Relaxed crystal structures

Na2LiAlCl6 (P21/c), relaxed in r2SCAN:
{"group": "P2_1/n", "cell": {"a": 6.448, "b": 6.793, "c": 9.395, "beta": 90.36}, "sites": [["Al", "2a", 0, 0, 0], ["Li", "2d", 0, 0, 0.5], ["Na", "4e", 0.5293, 0.9183, 0.2484], ["Cl", "4e", 0.1146, 0.0306, 0.2356], ["Cl", "4e", 0.7052, 0.1834, 0.0557], ["Cl", "4e", 0.1757, 0.2909, 0.9423]]}

NaAlSi2S6 (Cc), relaxed in r2SCAN:
{"group": "Cc", "cell": {"a": 7.715, "b": 11.086, "c": 12.251, "beta": 111.83}, "sites": [["Na", "4a", 0.423, 0.1473, 0.126], ["Al", "4a", 0.0193, 0.8879, -0.0122], ["Si", "4a", 0.1362, -0.0089, 0.2703], ["Si", "4a", 0.8727, 0.7492, 0.7194], ["S", "4a", 0.9058, 0.9172, 0.132], ["S", "4a", 0.7603, 0.834, 0.832], ["S", "4a", 0.1237, 0.0581, 0.9345], ["S", "4a", 0.2065, 0.7231, 0.0407], ["S", "4a", 0.4052, 0.9416, 0.2639], ["S", "4a", 0.1536, 0.8145, 0.7527]]}

NaAlSi2S6 (P32), relaxed in r2SCAN:
{"group": "P3_2", "cell": {"a": 9.488, "c": 8.863}, "sites": [["Na", "3a", 0.695, 1.0075, 0.97], ["Al", "3a", 0.1903, 0.897, -0.011], ["Si", "3a", 0.7628, 0.625, -0.0128], ["Si", "3a", 0.0314, 0.4713, -0.015], ["S", "3a", 0.8016, 0.434, -0.0969], ["S", "3a", 0.2219, 0.6926, -0.0992], ["S", "3a", 0.9454, 0.8562, -0.0889], ["S", "3a", 0.3992, 0.124, -0.1109], ["S", "3a", 0.5333, 0.5801, -0.1054], ["S", "3a", 0.0487, 0.27, -0.0944]]}

LiAlSi2O6 (P43), relaxed in r2SCAN:
{"group": "P4_3", "cell": {"a": 7.588, "c": 9.109}, "sites": [["Li", "4a", 0.0664, 0.6944, 0.501], ["Al", "4a", 0.4176, 0.9354, 0.0022], ["Si", "4a", 0.3453, 0.6406, 0.2406], ["Si", "4a", 0.1178, 0.8376, 0.7619], ["O", "4a", 0.4905, 0.619, 0.3687], ["O", "4a", 0.1057, 0.9397, 0.6024], ["O", "4a", 0.1522, 0.6187, 0.3127], ["O", "4a", 0.1007, 0.6368, 0.7061], ["O", "4a", 0.3601, 0.8339, 0.1674], ["O", "4a", 0.2909, 0.8834, 0.851]]}

NaAlP2S6 (Fdd2), relaxed in r2SCAN:
{"group": "Fdd2", "cell": {"a": 8.436, "b": 10.747, "c": 20.931}, "sites": [["Na", "8a", 0, 0, 0.505], ["Al", "8a", 0, 0, 0.005], ["P", "16b", 0.1404, 0.1921, 0.0945], ["S", "16b", 0.2087, 0.0117, 0.0862], ["S", "16b", 0.0006, 0.2284, 0.0188], ["S", "16b", 0.0411, 0.2452, 0.1789]]}

LiAlP2S6 (Fdd2), relaxed in r2SCAN:
{"group": "Fdd2", "cell": {"a": 7.812, "b": 10.869, "c": 20.609}, "sites": [["Li", "8a", 0, 0, 0.664], ["Al", "8a", 0, 0, -0.0061], ["P", "16b", 0.1356, 0.1916, 0.0848], ["S", "16b", 0.2222, 0.0166, 0.0795], ["S", "16b", -0.0041, 0.2228, 0.0039], ["S", "16b", 0.0158, 0.2468, 0.1679]]}

NaAlSi2S6 (Cc), relaxed in r2SCAN:
{"group": "Cc", "cell": {"a": 7.215, "b": 22.581, "c": 6.723, "beta": 121.67}, "sites": [["Na", "4a", 0.64, 0.892, 0.56], ["Al", "4a", 0.2784, 0.8744, -0.1621], ["Si", "4a", 0.1454, -0.0134, 0.0884], ["Si", "4a", 0.9262, 0.7596, 0.5792], ["S", "4a", 0.9276, 0.9976, 0.2186], ["S", "4a", 0.533, 0.8045, 0.9346], ["S", "4a", 0.235, 0.8964, 0.1403], ["S", "4a", -0.0261, 0.8475, 0.5041], ["S", "4a", 0.414, 0.0447, 0.2545], ["S", "4a", 0.0805, 0.7475, 0.9557]]}

NaAlSi2S6 (Cc), relaxed in r2SCAN:
{"group": "Cc", "cell": {"a": 7.292, "b": 11.433, "c": 12.112, "beta": 111.36}, "sites": [["Na", "4a", 0.52, 0.0411, 0.04], ["Al", "4a", -0.0029, 0.8855, -0.0604], ["Si", "4a", 0.1285, 0.995, 0.2252], ["Si", "4a", 0.869, 0.7492, 0.6769], ["S", "4a", 0.8867, 0.9176, 0.0892], ["S", "4a", 0.7306, 0.8323, 0.7802], ["S", "4a", 0.1184, 0.0518, 0.8925], ["S", "4a", 0.2145, 0.7351, -0.0074], ["S", "4a", 0.4127, 0.9353, 0.2237], ["S", "4a", 0.1597, 0.8189, 0.7065]]}
